Relaxed point defects in BiAl2Te4 (P4/nnc)

Each is one defect in a periodic cell, named by the atoms that it adds and removes. Nearby atoms may have rearranged, and its site needn't be the most stable one. Unless it was free, the lattice is the bulk crystal's, which may come from another functional.

One interstitial Bi atom (Al16Bi9Te32, charge +3), loosely relaxed in r2SCAN+rVV10:
57
Lattice="8.3258 8.3258 0 -8.3258 8.3258 0 0 0 13.4782" pbc="T T T"
Bi -2.071 14.578 1.629
Te -0.736 0.767 1.679
Te -3.511 3.649 1.71
Te 0.52 4.827 1.714
Te 3.411 7.597 1.653
Te -4.668 7.666 1.704
Te -0.662 8.834 1.718
Te -3.42 11.735 1.682
Te 0.755 13.237 1.673
Bi 2.088 2.089 1.825
Bi 2.07 10.409 1.834
Al -2.157 2.186 3.427
Al 1.989 6.197 3.42
Al -6.138 6.327 3.425
Al -2.009 10.305 3.43
Bi 2.086 2.095 4.993
Te 3.584 4.861 5.026
Te 4.852 8.913 5.037
Bi 2.082 10.415 5.01
Te -0.685 11.907 5.033
Te 0.597 15.983 5.035
Te -0.718 3.595 5.09
Te -4.746 4.879 5.1
Te 0.588 7.619 5.108
Te -3.455 8.908 5.096
Al 2.073 6.207 6.77
Al -6.236 6.278 6.771
Al -2.057 10.403 6.761
Al 6.223 10.424 6.761
Bi 6.236 6.245 7.437
Te 0.724 4.68 8.429
Te 3.607 7.597 8.43
Te -4.877 7.795 8.437
Te 7.606 8.875 8.413
Te -0.544 9.04 8.419
Te 4.704 11.76 8.437
Te -3.429 11.942 8.428
Te 0.554 13.219 8.429
Bi -2.085 6.236 8.472
Al 2.173 6.098 10.108
Al -6.324 6.371 10.112
Al 6.136 10.314 10.108
Al -1.949 10.482 10.113
Bi -2.075 6.241 11.612
Te -0.642 3.42 11.712
Te 0.752 7.67 11.694
Te -3.506 9.068 11.718
Te 3.417 13.126 11.705
Te 3.497 4.635 11.864
Te -7.641 7.844 11.861
Te 4.671 8.985 11.86
Te -0.477 11.806 11.861
Bi -2.068 14.566 11.928
Al 1.974 6.11 13.404
Al -6.124 6.366 13.407
Al -1.951 10.302 13.421
Al 6.118 10.524 13.415

One interstitial Bi atom (Al16Bi9Te32, charge +5), loosely relaxed in r2SCAN+rVV10:
57
Lattice="8.3258 8.3258 0 -8.3258 8.3258 0 0 0 13.4782" pbc="T T T"
Al 2.165 6.271 0.01
Al -2.031 10.411 0.009
Bi -5.806 9.764 0.068
Te -4.641 7.491 1.518
Te -3.499 3.644 1.561
Te -3.75 11.711 1.607
Te -0.512 0.823 1.712
Te 0.436 5.098 1.707
Te 3.615 7.682 1.672
Te 0.497 13.265 1.694
Te -0.751 8.948 1.764
Bi 2.018 10.467 1.754
Al -2.199 2.207 3.311
Al -6.287 6.351 3.305
Bi 1.424 2.937 3.422
Al 2.026 6.489 3.363
Al -2.199 10.455 3.369
Te -4.765 4.919 4.917
Te 4.874 8.912 4.948
Bi 2.066 10.493 4.909
Te -0.89 3.783 5.03
Te 3.425 4.824 4.953
Te -0.773 11.987 4.983
Te 0.538 7.713 5.117
Te -7.573 7.853 5.075
Te -3.325 8.782 5.155
Al 2.054 6.282 6.718
Bi -5.64 9.813 6.657
Al 6.246 10.334 6.674
Al 2.033 14.445 6.666
Al -1.87 10.384 6.75
Te -3.582 11.722 8.328
Te 4.82 11.803 8.334
Te -0.603 0.651 8.407
Te 0.789 4.692 8.43
Te -4.798 7.553 8.406
Te 3.419 7.798 8.408
Te 0.62 13.064 8.375
Bi -1.836 6.141 8.488
Bi 6.17 6.339 8.484
Te -0.474 9.058 8.531
Al 2.07 6.301 10.105
Al 6.215 10.394 10.07
Al -2.072 10.452 10.072
Al 1.969 14.506 10.09
Bi -1.992 5.999 11.647
Te 3.415 12.945 11.614
Te -0.496 3.383 11.717
Bi 6.106 6.269 11.67
Te 3.461 4.752 11.752
Te -7.606 7.706 11.826
Te 0.661 7.687 11.846
Te -3.46 8.921 11.766
Te 4.73 9.069 11.789
Te -0.65 11.839 11.784
Al 2.103 14.34 13.402
Al -2.06 2.114 13.454

One interstitial Bi atom (Al16Bi9Te32, charge -1, atomic moments summing to 1.3 μB), relaxed in r2SCAN+rVV10:
57
Lattice="8.3258 8.3258 0 -8.3258 8.3258 0 0 0 13.4782" pbc="T T T"
Te 3.442 7.524 1.624
Te 7.534 9.029 1.633
Te -3.359 11.773 1.637
Te 0.684 13.308 1.621
Te -3.495 3.651 1.704
Te 0.501 4.83 1.7
Bi 6.216 6.258 1.719
Te -4.689 7.672 1.701
Te -0.634 8.861 1.707
Bi 2.076 2.095 1.911
Bi 2.086 10.432 1.919
Al 2 6.192 3.378
Al -6.193 6.31 3.375
Al -2.01 10.349 3.386
Al 6.185 10.464 3.38
Te -4.736 4.884 5.043
Te 3.582 4.882 5.006
Te 4.891 8.884 5.017
Bi -6.244 10.401 4.967
Bi 2.089 10.409 4.978
Te -0.718 11.927 5.032
Te 0.573 15.931 5.038
Te -0.723 3.586 5.056
Te 0.58 7.612 5.076
Te -3.427 8.889 5.051
Al 2.108 6.239 6.729
Al -2.079 10.425 6.72
Al 6.242 10.387 6.719
Al 2.076 14.565 6.725
Te -0.597 0.694 8.398
Te 0.729 4.745 8.42
Te -4.877 7.745 8.415
Te 3.474 7.733 8.405
Te -0.586 9.037 8.409
Te -3.568 11.785 8.404
Te 4.748 11.767 8.415
Te 0.715 13.077 8.405
Bi -2.063 14.558 8.37
Bi -2.081 6.243 8.473
Al 2.135 6.228 10.083
Al -2.065 10.439 10.083
Al 6.226 10.358 10.083
Al 2.052 14.587 10.085
Bi -2.064 6.242 11.631
Te -0.625 3.446 11.755
Te 3.472 4.694 11.77
Te 0.728 7.696 11.759
Te -7.613 7.8 11.76
Te -3.513 9.036 11.782
Te 4.709 9.021 11.787
Te -0.534 11.797 11.758
Te 3.454 13.122 11.769
Bi -2.068 14.575 11.834
Al 2.005 6.099 13.43
Al -6.168 6.38 13.432
Al -1.929 10.346 13.44
Al 6.123 10.491 13.44

One interstitial Bi atom (Al16Bi9Te32, charge -3, atomic moments summing to 1.3 μB), loosely relaxed in r2SCAN+rVV10:
57
Lattice="8.3258 8.3258 0 -8.3258 8.3258 0 0 0 13.4782" pbc="T T T"
Te 3.394 7.52 1.595
Te 7.513 8.979 1.64
Te -3.346 11.778 1.601
Te 0.63 13.3 1.597
Te -3.453 3.664 1.727
Te 0.473 4.818 1.711
Bi 6.18 6.28 1.702
Te -4.725 7.671 1.725
Te -0.591 8.9 1.728
Bi 2.05 2.109 1.939
Bi 2.132 10.484 1.987
Al 1.999 6.193 3.363
Al -6.239 6.273 3.365
Al -2.016 10.375 3.373
Al 6.198 10.442 3.388
Bi 2.069 2.076 4.932
Bi 2.084 10.403 4.943
Te -4.73 4.902 5.038
Te 3.608 4.912 4.986
Te -3.422 8.904 5.036
Te 4.927 8.856 5.024
Te -0.746 11.962 5.023
Te 0.559 15.902 5.045
Te -0.729 3.586 5.06
Te 0.561 7.579 5.068
Al 2.118 6.232 6.704
Al -6.233 6.252 6.718
Al -2.074 10.438 6.699
Al 6.235 10.384 6.717
Bi -2.059 6.241 8.264
Te -0.609 0.701 8.41
Te 0.725 4.745 8.385
Te -4.854 7.741 8.404
Te 3.468 7.715 8.41
Te -0.59 9.033 8.369
Te -3.554 11.781 8.408
Te 4.76 11.778 8.401
Te 0.732 13.095 8.41
Bi -2.061 14.56 8.372
Al 2.101 6.215 10.077
Al -6.23 6.265 10.089
Al -2.05 10.406 10.075
Al 6.226 10.393 10.093
Te -7.606 7.798 11.748
Te -0.511 11.785 11.732
Te -0.627 3.447 11.782
Te 3.462 4.686 11.757
Te 0.714 7.666 11.769
Te -3.472 9.031 11.809
Te 4.71 9.044 11.793
Te 3.457 13.137 11.814
Bi -2.078 6.238 11.873
Bi -2.068 14.568 11.87
Al 1.985 6.071 13.435
Al -1.888 10.354 13.447
Al -6.196 6.382 13.456
Al 6.139 10.485 13.46

One interstitial Bi atom (Al16Bi9Te32, charge +4, atomic moments summing to 0.6 μB), relaxed in r2SCAN+rVV10:
57
Lattice="8.3258 8.3258 0 -8.3258 8.3258 0 0 0 13.4782" pbc="T T T"
Al -2.058 10.407 0.005
Bi -5.904 9.787 0.141
Te -3.463 3.628 1.572
Te -4.669 7.518 1.556
Te 3.6 7.751 1.61
Te -3.762 11.699 1.618
Te -0.469 0.81 1.708
Te 0.473 5.102 1.662
Te -0.734 8.959 1.737
Bi 2.028 10.497 1.739
Te 0.482 13.28 1.723
Al -2.104 2.228 3.302
Al -6.277 6.318 3.336
Al 1.987 6.561 3.283
Al -2.2 10.421 3.364
Bi 1.64 2.997 3.688
Te -4.734 4.902 4.94
Te 3.498 5.024 4.89
Te 4.909 8.955 4.924
Bi 2.076 10.486 4.894
Te -0.855 3.812 5.042
Te -0.782 11.949 4.994
Te -7.641 7.694 5.147
Te 0.513 7.746 5.091
Te -3.375 8.774 5.137
Bi -5.857 9.797 6.364
Al 2.03 6.319 6.702
Al 6.273 10.354 6.685
Al -1.961 10.384 6.752
Al 2.088 14.39 6.755
Te -3.633 11.735 8.325
Te -0.583 0.645 8.4
Te 0.784 4.701 8.383
Te 3.447 7.787 8.383
Te 4.804 11.77 8.356
Te 0.65 13 8.44
Bi -1.941 6.144 8.517
Bi 6.187 6.262 8.478
Te -4.79 7.542 8.456
Te -0.555 9.038 8.505
Al 2.075 6.284 10.056
Al 6.249 10.38 10.062
Al -2.124 10.457 10.064
Al 2.068 14.443 10.113
Te -0.49 3.395 11.713
Bi -1.989 6.031 11.672
Bi 6.125 6.25 11.659
Te 3.445 12.897 11.712
Te 3.457 4.781 11.752
Te -7.572 7.671 11.817
Te 0.667 7.717 11.76
Te -3.504 8.937 11.78
Te 4.766 9.056 11.778
Te -0.661 11.813 11.783
Al 2.102 14.341 13.434
Al -2.029 2.093 13.455
Al 2.121 6.319 13.457

One interstitial Bi atom (Al16Bi9Te32, charge -2, atomic moments summing to 0.7 μB), loosely relaxed in r2SCAN+rVV10:
57
Lattice="8.3258 8.3258 0 -8.3258 8.3258 0 0 0 13.4782" pbc="T T T"
Te 3.433 7.52 1.622
Te 7.504 8.997 1.626
Te -3.347 11.779 1.626
Te 0.697 13.304 1.578
Te -3.497 3.639 1.718
Te 0.468 4.827 1.699
Bi 6.216 6.243 1.707
Te -4.677 7.681 1.718
Te -0.628 8.861 1.709
Bi 2.067 2.088 1.927
Bi 2.074 10.434 1.972
Al 1.98 6.195 3.369
Al -6.191 6.278 3.359
Al -2.006 10.357 3.383
Al 6.185 10.446 3.384
Bi 2.096 10.389 4.945
Te -4.706 4.903 5.047
Te 3.568 4.894 5.004
Te 4.935 8.847 5.029
Te -3.417 8.89 5.049
Bi -6.244 10.391 4.954
Te -0.738 11.949 5.027
Te 0.575 15.906 5.021
Te -0.729 3.581 5.057
Te 0.551 7.6 5.076
Al 2.096 6.245 6.724
Al -2.081 10.44 6.711
Al 6.245 10.38 6.717
Al 2.084 14.564 6.708
Te -0.604 0.697 8.411
Te 0.715 4.764 8.423
Bi -2.101 6.264 8.404
Te 3.468 7.729 8.407
Te -4.883 7.755 8.401
Te -0.596 9.046 8.406
Te -3.573 11.788 8.403
Te 4.753 11.77 8.403
Te 0.722 13.086 8.404
Bi -2.064 14.56 8.366
Al 2.13 6.228 10.09
Al -6.263 6.269 10.083
Al -2.069 10.446 10.083
Al 6.216 10.368 10.09
Bi -2.039 6.244 11.682
Te -0.522 11.797 11.748
Te -0.63 3.434 11.773
Te 3.476 4.692 11.768
Te 0.734 7.687 11.782
Te -7.596 7.815 11.752
Te -3.492 9.038 11.789
Te 4.688 9.039 11.791
Te 3.466 13.142 11.772
Bi -2.055 14.579 11.868
Al 2.008 6.079 13.45
Al -6.15 6.403 13.435
Al -1.909 10.356 13.443
Al 6.11 10.483 13.452

One interstitial Bi atom (Al16Bi9Te32, charge -4, atomic moments summing to 0.6 μB), loosely relaxed in r2SCAN+rVV10:
57
Lattice="8.3258 8.3258 0 -8.3258 8.3258 0 0 0 13.4782" pbc="T T T"
Te 0.622 13.343 1.548
Te 3.414 7.54 1.589
Te 7.533 8.947 1.617
Te -3.314 11.715 1.621
Te -3.471 3.621 1.735
Te 0.452 4.868 1.73
Bi 6.141 6.252 1.68
Te -0.59 8.831 1.721
Te -4.747 7.703 1.754
Bi 2.011 2.174 1.954
Bi 2.074 10.477 2.013
Al 2.03 6.205 3.376
Al -6.268 6.273 3.361
Al -1.99 10.321 3.375
Al 6.219 10.404 3.372
Bi -6.228 10.393 4.866
Bi 2.107 10.375 4.945
Te -0.72 3.563 5.04
Te -4.73 4.91 5.025
Te 3.676 4.994 5.001
Te 4.957 8.818 5.018
Te -3.417 8.87 5.043
Te -0.737 11.925 5.027
Te 0.486 15.822 5.047
Te 0.569 7.581 5.07
Al 2.139 6.248 6.703
Al -2.089 10.429 6.7
Al 6.238 10.379 6.695
Al 2.065 14.561 6.696
Bi -2.082 6.268 8.243
Te -0.62 0.704 8.406
Te 0.714 4.771 8.375
Te -4.874 7.744 8.376
Te 3.471 7.72 8.433
Te -0.604 9.038 8.384
Te -3.569 11.78 8.408
Te 4.767 11.785 8.38
Te 0.734 13.088 8.427
Bi -2.061 14.558 8.382
Al 2.092 6.211 10.087
Al -6.225 6.281 10.088
Al -2.068 10.412 10.086
Al 6.223 10.411 10.087
Te -7.577 7.849 11.725
Te -0.514 11.781 11.736
Te -0.629 3.451 11.788
Te 3.446 4.68 11.77
Te 0.724 7.681 11.779
Te -3.475 9.031 11.819
Te 4.708 9.063 11.79
Te 3.465 13.172 11.822
Bi -2.064 6.248 11.884
Bi -2.049 14.587 11.917
Al 1.991 6.082 13.448
Al -6.186 6.44 13.455
Al -1.869 10.334 13.46
Al 6.15 10.471 13.472

One interstitial Al atom (Al17Bi8Te32, charge +1), relaxed in r2SCAN+rVV10:
57
Lattice="8.3258 8.3258 0 -8.3258 8.3258 0 0 0 13.4782" pbc="T T T"
Te -3.451 3.592 1.683
Te 0.588 4.878 1.685
Te -4.751 7.628 1.67
Te 3.596 7.609 1.673
Te -0.696 8.913 1.686
Te 7.617 8.923 1.68
Te -3.438 11.909 1.678
Te 0.59 13.203 1.686
Bi 2.073 2.092 1.789
Bi 2.092 10.418 1.775
Al -2.075 2.115 3.36
Al -6.218 6.258 3.359
Al 2.063 6.259 3.36
Al -2.074 10.387 3.361
Al -2.115 14.519 3.362
Bi -6.242 10.407 4.947
Bi 2.096 10.423 4.932
Te -0.699 3.589 5.039
Te -4.741 4.88 5.037
Te 3.584 4.879 5.034
Te 0.599 7.63 5.05
Te -3.453 8.91 5.033
Te 4.878 8.927 5.04
Te -0.719 11.91 5.045
Te 0.582 15.941 5.044
Al -2.046 2.094 6.748
Al -2.111 10.411 6.747
Al 2.094 6.276 6.753
Al 2.08 14.542 6.754
Te -0.576 0.695 8.422
Te 0.726 4.754 8.415
Te -4.882 7.744 8.42
Te 3.467 7.762 8.435
Te -0.59 9.037 8.409
Te -3.593 11.782 8.434
Te 4.757 11.774 8.421
Te 0.71 13.058 8.434
Bi -2.081 6.239 8.512
Bi -2.084 14.561 8.519
Al -6.248 6.248 10.102
Al 2.092 6.247 10.101
Al -2.08 10.402 10.1
Al 6.246 10.39 10.101
Bi -2.08 6.236 11.684
Bi -2.078 14.56 11.678
Te -0.588 3.448 11.776
Te 3.456 4.725 11.768
Te 0.719 7.739 11.783
Te -7.623 7.76 11.767
Te -3.567 9.039 11.794
Te 4.742 9.023 11.783
Te -0.566 11.787 11.761
Te 3.447 13.077 11.786
Al 2.09 6.213 13.446
Al -6.247 6.273 13.446
Al -2.04 10.413 13.453
Al 6.22 10.419 13.453

One interstitial Al atom (Al17Bi8Te32, charge +3), relaxed in r2SCAN+rVV10:
57
Lattice="8.3258 8.3258 0 -8.3258 8.3258 0 0 0 13.4782" pbc="T T T"
Al -2.101 14.516 1.061
Te -3.455 3.595 1.722
Te 0.6 4.874 1.728
Te 3.638 7.55 1.676
Te -4.752 7.639 1.707
Te -0.691 8.918 1.725
Te 7.537 8.867 1.707
Te -3.371 11.961 1.691
Te 0.539 13.286 1.707
Bi 2.033 2.07 1.812
Bi 2.076 10.436 1.825
Al 2.111 6.205 3.424
Al -6.24 6.329 3.432
Al -2.008 10.429 3.426
Al 6.181 10.413 3.431
Bi 2.083 2.089 4.984
Te -3.443 8.941 5.04
Bi 2.084 10.417 4.998
Te -0.721 3.567 5.056
Te 3.609 4.844 5.088
Te -4.775 4.884 5.06
Te 0.618 7.613 5.057
Te 4.842 8.897 5.095
Te -0.669 11.933 5.097
Te 0.582 16 5.102
Al -2.097 2.111 6.774
Al 2.05 6.207 6.773
Al -6.217 6.274 6.784
Al -2.061 10.384 6.765
Bi 6.215 6.235 7.47
Te 0.71 4.674 8.439
Te 3.579 7.599 8.434
Te 7.6 8.886 8.427
Te -0.549 9.024 8.429
Te -3.439 11.915 8.433
Te 0.572 13.218 8.437
Te -4.856 7.79 8.453
Te 4.706 11.774 8.452
Bi -2.084 6.228 8.566
Al 2.149 6.101 10.115
Al -6.306 6.363 10.124
Al 6.145 10.335 10.125
Al -1.955 10.461 10.122
Bi -2.068 6.232 11.704
Te 0.77 7.666 11.744
Bi -2.071 14.569 11.703
Te -0.631 3.394 11.774
Te 3.509 4.637 11.836
Te -7.654 7.848 11.836
Te 4.664 8.982 11.841
Te -3.491 9.08 11.777
Te -0.475 11.828 11.825
Te 3.401 13.132 11.763
Al 2.085 6.146 13.435
Al -6.236 6.336 13.437
Al -1.973 10.412 13.448
Al 6.154 10.423 13.451

One interstitial Al atom (Al17Bi8Te32, charge -1), relaxed in r2SCAN+rVV10:
57
Lattice="8.3258 8.3258 0 -8.3258 8.3258 0 0 0 13.4782" pbc="T T T"
Te -3.441 3.597 1.705
Te 0.572 4.863 1.693
Te 3.674 7.498 1.685
Te -4.779 7.613 1.673
Te -0.689 8.925 1.701
Te 7.581 8.873 1.671
Te -3.446 11.912 1.68
Te 0.537 13.193 1.665
Bi 2.03 2.079 1.786
Bi 2.125 10.424 1.826
Al 2.075 14.547 3.345
Al 2.098 6.226 3.352
Al -2.077 10.413 3.365
Al 6.235 10.387 3.373
Al 6.252 6.25 3.477
Bi 2.061 2.09 4.921
Bi 2.154 10.429 4.893
Te -0.714 3.585 5.021
Te -4.723 4.884 5.023
Te 3.61 4.852 5.049
Te 0.638 7.631 5.025
Te -3.468 8.92 5.023
Te -0.763 11.959 5.048
Te 0.525 15.87 5.016
Te 4.95 8.813 5.08
Al -2.011 2.063 6.738
Al 2.116 6.286 6.74
Al -2.152 10.453 6.727
Al 2.063 14.524 6.727
Bi 6.253 6.276 8.254
Te -0.55 0.703 8.424
Te 0.731 4.781 8.415
Te -4.903 7.733 8.406
Te 3.467 7.773 8.421
Te -0.621 9.068 8.401
Te -3.588 11.829 8.426
Te 4.781 11.766 8.402
Te 0.684 13.072 8.414
Bi -2.08 6.264 8.507
Al 2.137 6.25 10.105
Al 6.243 10.365 10.099
Al -2.083 10.463 10.099
Al 2.028 14.587 10.094
Bi -2.085 6.258 11.682
Te -0.61 3.449 11.781
Te 3.494 4.737 11.776
Te 0.738 7.718 11.793
Te -7.624 7.781 11.78
Te 4.734 9.026 11.792
Te -3.55 9.063 11.789
Te -0.579 11.816 11.782
Te 3.429 13.099 11.769
Bi 6.252 6.261 11.914
Al 2.117 6.184 13.47
Al -2.026 10.432 13.474
Al 6.196 10.41 13.465
Al 2.04 14.601 13.45

One interstitial Te atom (Al16Bi8Te33, charge +2), loosely relaxed in r2SCAN+rVV10:
57
Lattice="8.3258 8.3258 0 -8.3258 8.3258 0 0 0 13.4782" pbc="T T T"
Te -3.444 3.61 1.623
Te 0.556 4.907 1.632
Te -4.759 7.65 1.63
Te 3.607 7.62 1.622
Te -0.704 8.902 1.647
Te -3.434 11.954 1.631
Bi 2.082 2.151 1.678
Te 7.653 8.929 1.656
Bi 2.115 10.407 1.683
Te 0.597 13.173 1.651
Al -2.17 10.351 3.242
Al -2.002 2.172 3.26
Al -6.165 6.174 3.256
Al 2.021 6.341 3.253
Bi 2.068 2.187 4.843
Bi 2.203 10.403 4.848
Te -1.925 14.468 4.864
Te -0.707 3.652 5.008
Te -4.677 4.878 5.002
Te 3.47 4.892 5.005
Te 0.591 7.672 5.016
Te -3.513 8.923 4.993
Te 4.932 9 5.001
Te -0.73 11.785 5.023
Te 0.659 15.853 5.043
Al -1.988 2.155 6.773
Al 2.023 6.33 6.785
Al -2.22 10.361 6.789
Al 2.143 14.413 6.803
Te -0.557 0.691 8.402
Te 0.703 4.762 8.403
Te -4.903 7.717 8.399
Te 3.475 7.771 8.415
Te -0.629 9.033 8.387
Te -3.632 11.806 8.435
Te 4.746 11.764 8.409
Te 0.693 12.996 8.435
Bi -2.104 6.235 8.505
Bi -2.087 14.561 8.625
Al 2.09 6.253 10.092
Al -2.101 10.408 10.1
Al 6.249 10.38 10.091
Al 2.056 14.55 10.099
Te -0.573 3.451 11.739
Bi -2.082 6.238 11.661
Te 0.708 7.766 11.738
Te 3.438 4.731 11.759
Te -7.631 7.74 11.754
Te -3.59 9.027 11.769
Te 4.755 9.023 11.774
Te -0.579 11.773 11.753
Te 3.451 13.061 11.757
Bi -2.089 14.55 11.776
Al -2.07 2.087 13.422
Al -6.247 6.249 13.421
Al 2.078 6.256 13.407
Al -2.075 10.41 13.427

One interstitial Te atom (Al16Bi8Te33, charge +4), loosely relaxed in r2SCAN+rVV10:
57
Lattice="8.3258 8.3258 0 -8.3258 8.3258 0 0 0 13.4782" pbc="T T T"
Al -2.032 2.097 0.022
Bi -5.886 10.395 0.539
Te -3.36 11.91 1.486
Te -0.428 0.71 1.603
Te -4.709 7.739 1.598
Te 3.589 7.736 1.552
Te -0.568 8.915 1.62
Te 0.835 4.666 1.716
Bi 2.165 10.574 1.72
Te 0.584 13.335 1.729
Te -3.307 3.624 1.763
Al 2.151 6.401 3.246
Al -1.918 10.469 3.2
Al -1.944 1.98 3.326
Al -6.224 6.435 3.353
Te -5.429 11.062 4.333
Te 0.565 7.638 4.949
Te 4.819 8.833 4.938
Te -3.488 9.125 4.931
Bi 2.092 10.483 4.866
Te -4.752 4.976 4.997
Te 3.906 5.301 5.017
Te -0.695 11.993 4.973
Te 0.519 16.007 5.13
Te -0.794 3.462 5.233
Bi 1.279 1.824 6.709
Al 2.045 6.397 6.729
Al -2.014 10.534 6.723
Al 2.006 14.491 6.739
Al 5.923 10.336 6.798
Te 0.689 4.795 8.343
Te -4.955 7.734 8.403
Te -0.665 8.997 8.363
Te -3.682 11.737 8.387
Te 0.634 13.031 8.423
Bi -2.193 6.205 8.453
Te 3.405 7.78 8.487
Te 7.402 8.95 8.523
Te 4.533 11.794 8.463
Bi -2.21 14.428 8.559
Al 2.049 6.226 10.115
Al -2.116 10.415 10.064
Al 2.019 14.527 10.102
Al 6.049 10.51 10.186
Bi -2.136 6.172 11.64
Te -0.609 3.501 11.727
Te -7.64 7.762 11.746
Te -0.525 11.784 11.66
Bi -2.09 14.532 11.714
Te 3.44 4.721 11.768
Te 0.635 7.688 11.756
Te -3.585 9.052 11.802
Te 3.397 13.042 11.799
Te 4.737 9.027 11.876
Al -6.248 6.275 13.447
Al -1.899 10.377 13.369
Al 2.07 6.264 13.454

One interstitial Te atom (Al16Bi8Te33, charge -2), loosely relaxed in r2SCAN+rVV10:
57
Lattice="8.3258 8.3258 0 -8.3258 8.3258 0 0 0 13.4782" pbc="T T T"
Al -2.086 2.108 0.004
Al 2.042 6.221 0.004
Al -2.054 10.395 0.015
Te 6.22 6.249 1.112
Te -0.645 0.705 1.703
Te -3.453 3.596 1.688
Te 0.502 4.885 1.686
Te -4.729 7.667 1.673
Te 3.418 7.657 1.729
Te -0.675 8.885 1.68
Te -3.479 11.748 1.748
Te 0.746 13.16 1.708
Bi 2.087 10.417 1.844
Bi 2.04 2.137 1.855
Al -2.057 2.146 3.363
Al -6.146 6.25 3.36
Al 1.945 6.279 3.382
Al -2.082 10.293 3.38
Te 3.53 4.918 5
Te 4.917 8.921 5.017
Bi -6.233 10.412 4.971
Bi 2.096 10.416 4.968
Te -0.736 11.868 5.02
Te 0.624 15.914 5.023
Te -0.693 3.613 5.068
Te -4.686 4.869 5.062
Te 0.527 7.65 5.119
Te -3.453 8.84 5.089
Al -2.065 2.088 6.725
Al -6.214 6.235 6.728
Al 2.076 6.259 6.744
Al -2.087 10.39 6.734
Bi -2.054 14.557 8.27
Te -0.607 0.696 8.401
Te 0.712 4.754 8.43
Te -4.869 7.746 8.429
Te 3.473 7.712 8.421
Te -0.588 9.036 8.437
Te -3.557 11.781 8.403
Te 4.761 11.779 8.421
Te 0.728 13.087 8.396
Bi -2.082 6.25 8.49
Al 2.113 6.225 10.113
Al -2.077 10.429 10.109
Al 6.231 10.374 10.102
Al 2.069 14.58 10.102
Bi -2.059 6.24 11.663
Te -0.589 3.444 11.76
Te 3.386 4.694 11.817
Te 0.718 7.736 11.764
Te -7.556 7.779 11.785
Te -3.548 9.027 11.787
Te 4.714 9.086 11.808
Te -0.562 11.75 11.791
Te 3.465 13.084 11.768
Bi -2.071 14.576 11.774
Al -6.197 6.268 13.472

One interstitial Te atom (Al16Bi8Te33, charge -4), relaxed in r2SCAN+rVV10:
57
Lattice="8.3258 8.3258 0 -8.3258 8.3258 0 0 0 13.4782" pbc="T T T"
Al -2.003 2.096 0.028
Al 2.048 6.246 0.012
Al -2.052 10.407 0.004
Al 2.086 14.52 0.008
Te -3.418 3.572 1.702
Te 0.531 4.908 1.709
Te -4.785 7.645 1.668
Te 3.58 7.596 1.655
Te 7.559 8.77 1.689
Te -0.703 8.91 1.697
Te -3.427 11.895 1.653
Te 0.546 13.216 1.701
Bi 1.981 2.1 1.811
Bi 2.087 10.411 1.806
Al -6.25 6.257 3.359
Al 2.101 6.255 3.361
Te 6.251 6.268 3.375
Al 6.254 10.339 3.362
Al -2.077 10.436 3.357
Bi -6.231 10.405 4.913
Bi 2.188 10.429 4.911
Te -0.728 3.569 5.024
Te -4.682 4.912 5.011
Te 3.622 4.896 5.032
Te 0.628 7.647 5.044
Te 4.932 8.782 5.032
Te -3.44 8.9 5.019
Te -0.729 11.893 5.063
Te 0.6 15.931 5.063
Al -6.203 6.245 6.708
Al 2.073 6.199 6.715
Al -2.099 10.403 6.713
Al 6.17 10.429 6.697
Bi 6.252 6.288 8.172
Te -0.643 0.724 8.376
Te 3.447 7.709 8.396
Te -4.895 7.758 8.444
Te -0.623 9.029 8.427
Te -3.556 11.803 8.401
Te 0.701 13.105 8.372
Te 0.677 4.767 8.455
Bi -2.141 6.265 8.48
Te 4.719 11.799 8.461
Al 2.116 6.234 10.105
Al 6.244 10.402 10.101
Al -2.079 10.459 10.099
Al 2.048 14.556 10.097
Te -0.55 3.466 11.741
Bi -2.016 6.251 11.717
Te 3.463 4.775 11.826
Te -7.613 7.704 11.804
Te 0.73 7.757 11.757
Te -3.527 9.025 11.773
Te 4.801 9.054 11.827
Te -0.601 11.809 11.792
Te 3.483 13.086 11.75
Bi 6.231 6.289 12.025

One interstitial Te atom (Al16Bi8Te33, charge +1, atomic moments summing to 0.6 μB), relaxed in r2SCAN+rVV10:
57
Lattice="8.3258 8.3258 0 -8.3258 8.3258 0 0 0 13.4782" pbc="T T T"
Te -3.441 3.578 1.638
Te 0.549 4.878 1.631
Te -4.719 7.643 1.605
Te 3.566 7.618 1.64
Te -3.451 11.95 1.637
Bi 2.079 2.106 1.711
Te -0.709 8.922 1.652
Te 7.636 8.89 1.651
Bi 2.089 10.417 1.702
Te 0.617 13.201 1.672
Al -2.024 2.107 3.277
Al -6.125 6.209 3.281
Al 1.989 6.318 3.278
Al -2.132 10.403 3.272
Bi 2.076 2.101 4.862
Bi 2.107 10.425 4.854
Te -2.061 14.567 4.919
Te -0.705 3.583 5.004
Te -4.673 4.845 5.004
Te 3.415 4.885 5.007
Te -7.563 7.606 5.023
Te 0.552 7.678 5.014
Te -3.47 8.936 4.992
Te 4.889 8.961 5.013
Te -0.714 11.863 5.016
Al -2.01 2.11 6.756
Al -6.15 6.156 6.761
Al 2.001 6.318 6.755
Al -2.157 10.396 6.75
Te -0.56 0.677 8.397
Te 0.7 4.758 8.409
Te -4.864 7.728 8.419
Te 3.462 7.753 8.405
Te -0.612 9.04 8.384
Te -3.606 11.798 8.416
Te 4.76 11.76 8.409
Te 0.711 13.047 8.399
Bi -2.09 6.236 8.509
Bi -2.087 14.558 8.559
Al 2.088 6.25 10.088
Al -2.085 10.414 10.089
Al 6.254 10.369 10.088
Al 2.07 14.557 10.09
Te -0.579 3.444 11.743
Bi -2.079 6.234 11.665
Te 0.706 7.755 11.745
Te 3.444 4.74 11.758
Te -7.623 7.735 11.754
Te -3.572 9.032 11.762
Te 4.755 9.017 11.77
Te -0.579 11.782 11.754
Te 3.453 13.057 11.752
Bi -2.086 14.554 11.757
Al -2.069 2.07 13.432
Al -6.236 6.246 13.425
Al 2.07 6.241 13.422
Al -2.08 10.425 13.435
